Relaxed structures: Fm-3m ThN(111) on R3m NiS(11-20)

9 cells of ThN(111) on 6 of NiS(11-20), with [1-21] along [0001]; the film is strained by −0.1% and −1.3% in the plane and +0.7% along its normal. The learned potential PET-MAD placed the film on the substrate, for up to three pairs of terminations. DFT then relaxed up to 6 Å on each side of the interface, with the rest of the substrate held and the rest of the film rigid, and the same atoms of each slab alone.

The interface (36 N, 54 Ni, 54 S and 36 Th atoms), relaxed in r2SCAN+rVV10:
180
Lattice="6.2352 0 0 -3.1176 16.4049 0 0 0 38.4" pbc="T T F"
S 0.057 0.907 6.694
S 3.175 0.907 6.694
S -0.982 6.375 6.694
S 2.135 6.375 6.694
S -2.022 11.843 6.694
S 1.096 11.843 6.694
Ni 0.539 4.934 7.454
Ni 3.657 4.934 7.454
Ni -0.5 10.402 7.454
Ni 2.618 10.402 7.454
Ni -1.539 15.87 7.454
Ni 1.578 15.87 7.454
Ni 1.694 1.765 8.079
Ni 4.812 1.765 8.079
Ni 0.655 7.233 8.079
Ni 3.773 7.233 8.079
Ni -0.384 12.701 8.079
Ni 2.734 12.701 8.079
S 2.077 3.82 8.404
S 5.195 3.82 8.404
S 1.038 9.288 8.404
S 4.156 9.288 8.404
S -0.001 14.756 8.404
S 3.116 14.756 8.404
S 1.564 0.944 10.092
S 4.681 0.944 10.092
S 0.525 6.413 10.092
S 3.642 6.413 10.092
S -0.515 11.881 10.092
S 2.603 11.881 10.092
Ni 2.045 4.749 10.427
Ni 5.163 4.749 10.427
Ni 1.006 10.217 10.427
Ni 4.123 10.217 10.427
Ni -0.033 15.685 10.427
Ni 3.084 15.685 10.427
Ni -0.004 1.44 11.66
Ni 3.114 1.44 11.66
S 0.447 3.628 11.66
S 3.564 3.628 11.66
Ni -1.043 6.908 11.66
Ni 2.075 6.908 11.66
S -0.593 9.097 11.66
S 2.525 9.097 11.66
Ni -2.082 12.376 11.66
Ni 1.036 12.376 11.66
S -1.632 14.565 11.66
S 1.486 14.565 11.66
Ni 2.075 4.748 12.906
Ni 5.193 4.748 12.906
Ni 1.036 10.217 12.906
Ni 4.153 10.217 12.906
Ni -0.004 15.685 12.906
Ni 3.114 15.685 12.906
S 1.486 0.92 13.253
S 4.603 0.92 13.253
S 0.447 6.388 13.253
S 3.564 6.388 13.253
S -0.593 11.857 13.253
S 2.525 11.857 13.253
S -0.646 3.509 14.67
S 1.486 8.924 14.691
S -2.663 14.557 14.764
S 0.421 14.611 14.788
S 2.475 3.804 14.906
S -1.612 9.323 14.935
Ni 3.265 7.622 14.987
Ni 1.143 2.001 15.168
Ni 4.024 2.021 15.206
Ni -0.148 7.493 15.21
Ni 2.103 12.912 15.151
Ni -1.057 12.96 15.176
Ni 0.834 4.194 16.234
Ni 4.197 4.272 16.19
Ni 0.128 9.72 16.205
S 5.649 0.894 16.255
Ni 2.94 9.699 16.256
Ni 2.053 15.085 16.279
S 0.447 11.858 16.383
Ni -1.016 15.125 16.384
S 4.31 6.456 16.525
S 3.562 11.785 16.522
S 2.487 0.989 16.83
S 1.032 6.31 16.832
Ni 2.741 7.52 17.438
Ni 2.076 12.95 17.638
Ni 4.366 1.905 17.706
Ni 0.761 2.013 17.703
S -0.638 3.733 17.737
Ni -0.507 7.69 17.725
Ni -1.094 12.952 17.695
S 0.527 14.491 17.905
S -2.668 14.684 17.874
S 1.327 9.204 18.005
Ni 0.297 5.417 18.748
Ni 0.574 16.17 19.113
Ni 2.979 16.09 19.49
Ni 1.281 10.727 19.554
Ni 2.698 4.892 19.74
Ni 2.648 8.634 19.666
S -0.835 11.826 19.72
S -1.41 8.47 19.823
S 4.81 1.401 19.925
S 1.673 2.99 19.897
S 2.369 12.544 19.928
S 1.614 6.745 20.03
S 4.83 5.037 20.154
S -1.27 15.941 20.224
Th 3.711 10.501 21.637
Th 0.63 8.702 21.813
Th -2.446 14.016 21.847
Th 0.671 1.358 21.93
Th 3.756 3.102 21.888
Th 0.685 4.936 21.945
Th 3.75 6.863 21.91
Th 0.606 12.32 22.005
Th 0.806 15.859 21.966
N 2.771 1.244 23.318
N -0.366 6.829 23.284
N 2.72 8.703 23.308
N -0.458 10.435 23.282
N 2.763 12.238 23.347
N 2.853 15.853 23.344
N -0.417 3.168 23.357
N 2.776 4.983 23.37
N -0.443 14.137 23.387
Th 4.817 4.99 24.847
Th 1.694 6.819 24.834
Th -1.425 8.642 24.808
Th 1.699 10.442 24.806
Th -1.44 12.24 24.83
Th 4.841 1.326 24.86
Th 1.71 3.154 24.851
Th 1.723 14.072 24.859
Th -1.402 15.905 24.854
N 0.677 1.34 26.424
N 3.788 3.148 26.391
N 0.683 4.98 26.401
N 3.782 6.808 26.408
N 0.656 8.625 26.397
N 3.772 10.437 26.382
N 0.647 12.268 26.417
N -2.44 14.078 26.408
N 0.681 15.895 26.418
Th 2.751 1.329 27.86
Th -0.367 3.152 27.86
Th 2.751 4.975 27.86
Th -0.367 6.797 27.86
Th 2.751 8.62 27.86
Th -0.367 10.443 27.86
Th 2.751 12.266 27.86
Th -0.367 14.089 27.86
Th 2.751 15.911 27.86
N 4.831 1.331 29.125
N 1.713 3.154 29.125
N 4.83 4.977 29.125
N 1.713 6.8 29.125
N -1.405 8.623 29.125
N 1.713 10.445 29.125
N -1.405 12.268 29.125
N 1.713 14.091 29.125
N -1.405 15.914 29.125
Th 0.663 1.333 30.996
Th 3.78 3.155 30.996
Th 0.663 4.978 30.996
Th 3.78 6.801 30.996
Th 0.663 8.624 30.996
Th 3.78 10.447 30.996
Th 0.663 12.269 30.996
Th -2.455 14.092 30.996
Th 0.663 15.915 30.996
N 2.755 1.332 31.786
N -0.363 3.154 31.786
N 2.755 4.977 31.786
N -0.363 6.8 31.786
N 2.755 8.623 31.786
N -0.363 10.445 31.786
N 2.755 12.268 31.786
N -0.363 14.091 31.786
N 2.755 15.914 31.786

The strained slab of Fm-3m ThN(111) alone (36 N and 36 Th atoms), relaxed in r2SCAN+rVV10:
72
Lattice="6.2352 0 0 -3.1176 16.4049 0 0 0 23.04" pbc="T T F"
Th 0.671 1.322 6.58
Th 3.789 3.145 6.58
Th 0.671 4.968 6.58
Th 3.788 6.791 6.58
Th 0.671 8.613 6.58
Th 3.788 10.436 6.58
Th 0.671 12.259 6.579
Th -2.447 14.082 6.58
Th 0.671 15.904 6.58
N 2.739 1.324 7.968
N -0.379 3.147 7.968
N 2.738 4.969 7.968
N -0.379 6.792 7.968
N 2.738 8.615 7.968
N -0.379 10.438 7.968
N 2.738 12.26 7.968
N -0.379 14.083 7.968
N 2.738 15.906 7.968
Th 4.82 1.323 9.471
Th 1.702 3.145 9.471
Th 4.819 4.968 9.471
Th 1.702 6.791 9.471
Th -1.415 8.614 9.471
Th 1.702 10.436 9.471
Th -1.415 12.259 9.471
Th 1.702 14.082 9.471
Th -1.415 15.905 9.471
N 0.667 1.324 11.018
N 3.785 3.146 11.018
N 0.667 4.969 11.018
N 3.785 6.792 11.018
N 0.667 8.615 11.018
N 3.784 10.437 11.018
N 0.667 12.26 11.018
N -2.451 14.083 11.018
N 0.667 15.906 11.018
Th 2.75 1.323 12.487
Th -0.368 3.146 12.487
Th 2.75 4.968 12.487
Th -0.368 6.791 12.487
Th 2.75 8.614 12.487
Th -0.368 10.437 12.487
Th 2.75 12.259 12.487
Th -0.368 14.082 12.487
Th 2.75 15.905 12.487
N 4.83 1.325 13.753
N 1.712 3.148 13.753
N 4.83 4.97 13.753
N 1.712 6.793 13.753
N -1.406 8.616 13.753
N 1.712 10.439 13.753
N -1.406 12.261 13.753
N 1.712 14.084 13.753
N -1.406 15.907 13.753
Th 0.662 1.326 15.624
Th 3.779 3.149 15.624
Th 0.662 4.972 15.624
Th 3.779 6.794 15.624
Th 0.662 8.617 15.624
Th 3.779 10.44 15.624
Th 0.662 12.263 15.624
Th -2.456 14.085 15.624
Th 0.662 15.908 15.624
N 2.754 1.325 16.413
N -0.364 3.148 16.413
N 2.754 4.971 16.413
N -0.364 6.793 16.413
N 2.754 8.616 16.413
N -0.364 10.439 16.413
N 2.754 12.262 16.413
N -0.364 14.084 16.413
N 2.754 15.907 16.413

The interface (36 N, 54 Ni, 54 S and 36 Th atoms), relaxed in r2SCAN+rVV10:
180
Lattice="6.2352 0 0 -3.1176 16.4049 0 0 0 38.4" pbc="T T F"
S 1.108 0.676 6.816
S 4.226 0.676 6.816
S 0.069 6.144 6.816
S 3.187 6.144 6.816
S -0.97 11.612 6.816
S 2.148 11.612 6.816
Ni 1.593 4.707 7.448
Ni 4.711 4.707 7.448
Ni 0.554 10.175 7.448
Ni 3.671 10.175 7.448
Ni -0.485 15.643 7.448
Ni 2.632 15.643 7.448
S 0.018 3.534 8.369
S 3.136 3.534 8.369
S -1.021 9.002 8.369
S 2.096 9.002 8.369
S -2.06 14.471 8.369
S 1.057 14.471 8.369
Ni -0.121 1.38 8.571
Ni 2.997 1.38 8.571
Ni -1.16 6.848 8.571
Ni 1.958 6.848 8.571
Ni -2.199 12.316 8.571
Ni 0.918 12.316 8.571
Ni 2.087 4.801 9.914
Ni 5.205 4.801 9.914
Ni 1.048 10.269 9.914
Ni 4.166 10.269 9.914
Ni 0.009 15.738 9.914
Ni 3.127 15.738 9.914
S 1.46 0.946 10.135
S 4.577 0.946 10.135
S 0.42 6.415 10.135
S 3.538 6.415 10.135
S -0.619 11.883 10.135
S 2.499 11.883 10.135
S -0.593 3.654 11.718
S 2.525 3.654 11.718
S -1.632 9.122 11.718
S 1.486 9.122 11.718
S -2.671 14.591 11.718
S 0.447 14.591 11.718
Ni 1.036 2.014 12.064
Ni 4.153 2.014 12.064
Ni -0.004 7.483 12.064
Ni 3.114 7.483 12.064
Ni -1.043 12.951 12.064
Ni 2.075 12.951 12.064
S 2.525 0.894 13.311
S 5.643 0.894 13.311
Ni 1.036 4.174 13.311
Ni 4.153 4.174 13.311
S 1.486 6.362 13.311
S 4.603 6.362 13.311
Ni -0.004 9.642 13.311
Ni 3.114 9.642 13.311
S 0.447 11.831 13.311
S 3.564 11.831 13.311
Ni -1.043 15.11 13.311
Ni 2.075 15.11 13.311
Ni 1.036 2.014 14.558
Ni 4.153 2.014 14.558
Ni -0.004 7.483 14.558
Ni 3.114 7.483 14.558
Ni -1.043 12.951 14.558
Ni 2.075 12.951 14.558
S -2.661 14.589 14.821
S -0.543 3.674 14.897
S 1.517 9.159 14.87
S 0.409 14.572 14.938
S 2.542 3.671 14.955
S -1.604 9.044 14.984
S 4.392 0.768 16.339
S -0.69 11.717 16.367
S 3.68 6.243 16.508
S 0.561 6.548 16.542
Ni 3.077 15.83 16.502
S 1.336 1.12 16.573
S 2.331 12.058 16.57
Ni -0.72 4.858 16.726
Ni 1.044 10.306 16.7
Ni 2.015 4.856 16.824
Ni -0.332 15.717 16.835
Ni -1.857 9.995 16.943
Ni -2.143 12.396 17.765
Ni 5.78 1.323 17.922
Ni 3.003 1.489 17.939
S 2.494 9.116 17.91
Ni 0.689 12.392 17.894
S -2.117 14.551 17.891
Ni 2.286 6.951 18.025
S 5.529 3.345 18.235
Ni -0.91 6.869 18.162
S 0.766 14.467 18.366
S 2.513 3.573 18.732
S -0.752 9.107 18.787
Ni 2.517 15.546 18.971
Ni 0.62 4.586 19.238
Ni 1.155 10.063 19.308
Ni 3.635 10.123 19.421
Ni -0.81 15.623 19.36
Ni 4.357 4.532 19.47
S 4.068 0.611 19.774
S 0.898 6.645 19.753
S 3.798 6.597 19.785
S 0.728 0.726 19.866
S -2.257 12.2 19.934
S 0.714 12.02 20.057
Th 5.55 2.736 21.604
Th 2.421 4.54 21.644
Th 2.425 8.189 21.655
Th -0.688 9.999 21.674
Th -0.707 13.65 21.778
Th 2.406 15.383 21.782
Th 2.475 0.912 21.941
Th -0.683 6.281 21.863
Th 2.462 11.724 22.025
N 4.621 0.87 23.187
N 1.299 2.725 23.179
N 4.474 4.447 23.183
N 1.436 6.321 23.235
N 4.452 8.181 23.167
N 1.313 9.888 23.25
N 1.321 13.641 23.243
N -1.817 15.482 23.216
N -1.619 11.774 23.279
Th 0.333 0.883 24.728
Th 3.476 2.703 24.708
Th 0.347 4.491 24.698
Th 3.457 6.325 24.69
Th 0.34 8.133 24.7
Th 3.483 9.937 24.741
Th 0.337 15.456 24.749
Th 0.343 11.796 24.759
Th 3.472 13.626 24.758
N 2.424 0.88 26.309
N 5.537 2.702 26.271
N 2.422 4.505 26.257
N -0.68 6.32 26.299
N 2.417 8.132 26.261
N -0.681 9.955 26.277
N 2.441 11.795 26.318
N -0.684 13.639 26.289
N 2.423 15.438 26.277
Th 4.506 0.86 27.744
Th 1.388 2.683 27.744
Th 4.506 4.505 27.744
Th 1.388 6.328 27.744
Th 4.506 8.151 27.744
Th 1.388 9.974 27.744
Th -1.729 11.796 27.744
Th 1.388 13.619 27.744
Th -1.729 15.442 27.744
N 0.35 0.862 29.01
N 3.468 2.685 29.01
N 0.35 4.508 29.01
N 3.468 6.33 29.01
N 0.35 8.153 29.01
N 3.468 9.976 29.01
N 0.35 11.799 29.01
N 3.468 13.621 29.01
N 0.35 15.444 29.01
Th 2.418 0.863 30.881
Th 5.535 2.686 30.881
Th 2.418 4.509 30.881
Th -0.7 6.332 30.881
Th 2.418 8.154 30.881
Th -0.7 9.977 30.881
Th 2.418 11.8 30.881
Th -0.7 13.623 30.881
Th 2.418 15.445 30.881
N 4.51 0.862 31.671
N 1.392 2.685 31.671
N 4.51 4.508 31.671
N 1.392 6.33 31.671
N 4.51 8.153 31.671
N 1.392 9.976 31.671
N -1.725 11.799 31.671
N 1.392 13.621 31.671
N -1.725 15.444 31.671

The interface (36 N, 54 Ni, 54 S and 36 Th atoms), relaxed in r2SCAN+rVV10:
180
Lattice="6.2352 0 0 -3.1176 16.4049 0 0 0 38.4" pbc="T T F"
S 1.765 3.626 6.879
S 4.883 3.626 6.879
S 0.726 9.094 6.879
S 3.844 9.094 6.879
S -0.313 14.562 6.879
S 2.804 14.562 6.879
Ni 0.179 2.309 7.532
Ni 3.296 2.309 7.532
Ni -0.861 7.778 7.532
Ni 2.257 7.778 7.532
Ni -1.9 13.246 7.532
Ni 1.218 13.246 7.532
S 1.693 0.957 8.432
S 4.81 0.957 8.432
S 0.654 6.426 8.432
S 3.771 6.426 8.432
S -0.385 11.894 8.432
S 2.732 11.894 8.432
Ni 1.943 4.643 8.848
Ni 5.061 4.643 8.848
Ni 0.904 10.111 8.848
Ni 4.022 10.111 8.848
Ni -0.135 15.579 8.848
Ni 2.983 15.579 8.848
Ni 0.06 1.426 10.095
Ni 3.178 1.426 10.095
S 0.365 3.626 10.131
S 3.482 3.626 10.131
Ni -0.979 6.894 10.095
Ni 2.139 6.894 10.095
S -0.674 9.094 10.131
S 2.443 9.094 10.131
Ni -2.018 12.363 10.095
Ni 1.1 12.363 10.095
S -1.714 14.562 10.131
S 1.404 14.562 10.131
Ni 2.038 4.761 11.343
Ni 5.156 4.761 11.343
Ni 0.999 10.229 11.343
Ni 4.117 10.229 11.343
Ni -0.04 15.698 11.343
Ni 3.077 15.698 11.343
S 1.486 0.92 11.692
S 4.603 0.92 11.692
S 0.447 6.388 11.692
S 3.564 6.388 11.692
S -0.593 11.857 11.692
S 2.525 11.857 11.692
S -0.593 3.654 13.241
S 2.525 3.654 13.241
S -1.632 9.122 13.241
S 1.486 9.122 13.241
S -2.671 14.591 13.241
S 0.447 14.591 13.241
Ni 1.036 2.014 13.588
Ni 4.153 2.014 13.588
Ni -0.004 7.483 13.588
Ni 3.114 7.483 13.588
Ni -1.043 12.951 13.588
Ni 2.075 12.951 13.588
S 2.516 0.893 14.85
S 5.659 0.889 14.815
S 4.559 6.362 14.846
Ni -0.027 9.657 14.818
Ni 3.098 9.677 14.789
S 0.474 11.838 14.806
S 3.568 11.849 14.846
Ni -1 15.109 14.844
Ni 2.091 15.097 14.825
Ni 1.091 4.174 14.908
Ni 4.222 4.159 14.887
S 1.39 6.368 14.886
Ni 3 7.554 15.969
Ni 1.064 2.001 16.117
Ni 4.183 1.97 16.079
Ni -0.146 7.524 16.116
Ni -0.982 12.944 16.054
Ni 2.145 12.986 16.11
S -1.687 9.176 16.404
S 1.479 9.179 16.401
S 0.53 14.548 16.416
S -2.59 14.624 16.437
S 2.692 3.598 16.481
S -0.469 3.617 16.557
S 4.41 0.668 17.847
S 2.909 6.539 17.775
S -0.399 11.635 17.816
S 1.266 1.081 18.208
S -0.281 6.648 18.155
Ni 1.362 10.374 18.204
Ni 4.178 10.351 18.262
S 2.76 12.021 18.261
Ni 2.952 4.545 18.426
Ni 2.978 15.757 18.366
Ni -0.829 4.582 18.628
Ni -0.309 15.958 18.818
Ni 5.658 1.598 19.384
Ni 1.575 6.822 19.393
Ni 4.17 6.778 19.434
Ni -1.548 12.525 19.407
Ni 0.937 12.506 19.369
S 1.364 14.646 19.59
Ni 1.731 2.594 19.68
S 4.053 3.095 19.722
S -1.865 14.635 19.671
S 1.013 4.684 19.827
S 1.309 8.941 19.84
S 4.515 8.88 19.824
Th -0.22 10.546 21.521
Th -0.151 6.878 21.63
Th 2.938 12.317 21.563
Th 2.966 1.295 21.719
Th 3.023 4.982 21.718
Th 2.935 15.996 21.675
Th -0.179 14.109 21.783
Th -0.151 3.136 21.857
Th 2.945 8.592 21.91
N 5.067 5.08 23.098
N 1.823 10.562 23.074
N -1.25 12.285 23.129
N 1.953 14.097 23.107
N -1.267 15.969 23.149
N 4.976 1.332 23.201
N 1.958 3.159 23.208
N 1.86 6.729 23.192
N -1.121 8.657 23.188
Th 3.989 10.493 24.634
Th 0.87 12.295 24.64
Th -2.253 14.12 24.643
Th 0.868 1.357 24.682
Th 3.998 3.189 24.683
Th 0.874 5.008 24.681
Th 4.011 6.826 24.702
Th 0.867 8.676 24.666
Th 0.862 15.929 24.66
N 2.953 1.348 26.214
N 2.948 5.006 26.237
N -0.145 6.846 26.215
N 2.958 8.666 26.246
N -0.163 10.492 26.199
N 2.941 12.293 26.209
N -0.168 14.127 26.245
N 2.948 15.935 26.224
N -0.166 3.167 26.265
Th 5.031 1.363 27.686
Th 1.914 3.185 27.686
Th 5.031 5.008 27.686
Th 1.914 6.831 27.686
Th -1.204 8.654 27.686
Th 1.914 10.476 27.686
Th -1.204 12.299 27.686
Th 1.914 14.122 27.686
Th -1.204 15.945 27.686
N 0.876 1.365 28.952
N 3.993 3.188 28.952
N 0.876 5.01 28.952
N 3.993 6.833 28.952
N 0.876 8.656 28.952
N 3.993 10.479 28.952
N 0.876 12.302 28.952
N -2.242 14.124 28.952
N 0.876 15.947 28.952
Th 2.943 1.366 30.822
Th -0.174 3.189 30.822
Th 2.943 5.012 30.822
Th -0.174 6.834 30.822
Th 2.943 8.657 30.822
Th -0.174 10.48 30.822
Th 2.943 12.303 30.822
Th -0.174 14.125 30.822
Th 2.943 15.948 30.822
N 5.035 1.365 31.612
N 1.918 3.188 31.612
N 5.035 5.011 31.612
N 1.918 6.833 31.612
N -1.2 8.656 31.612
N 1.918 10.479 31.612
N -1.2 12.302 31.612
N 1.918 14.124 31.612
N -1.2 15.947 31.612
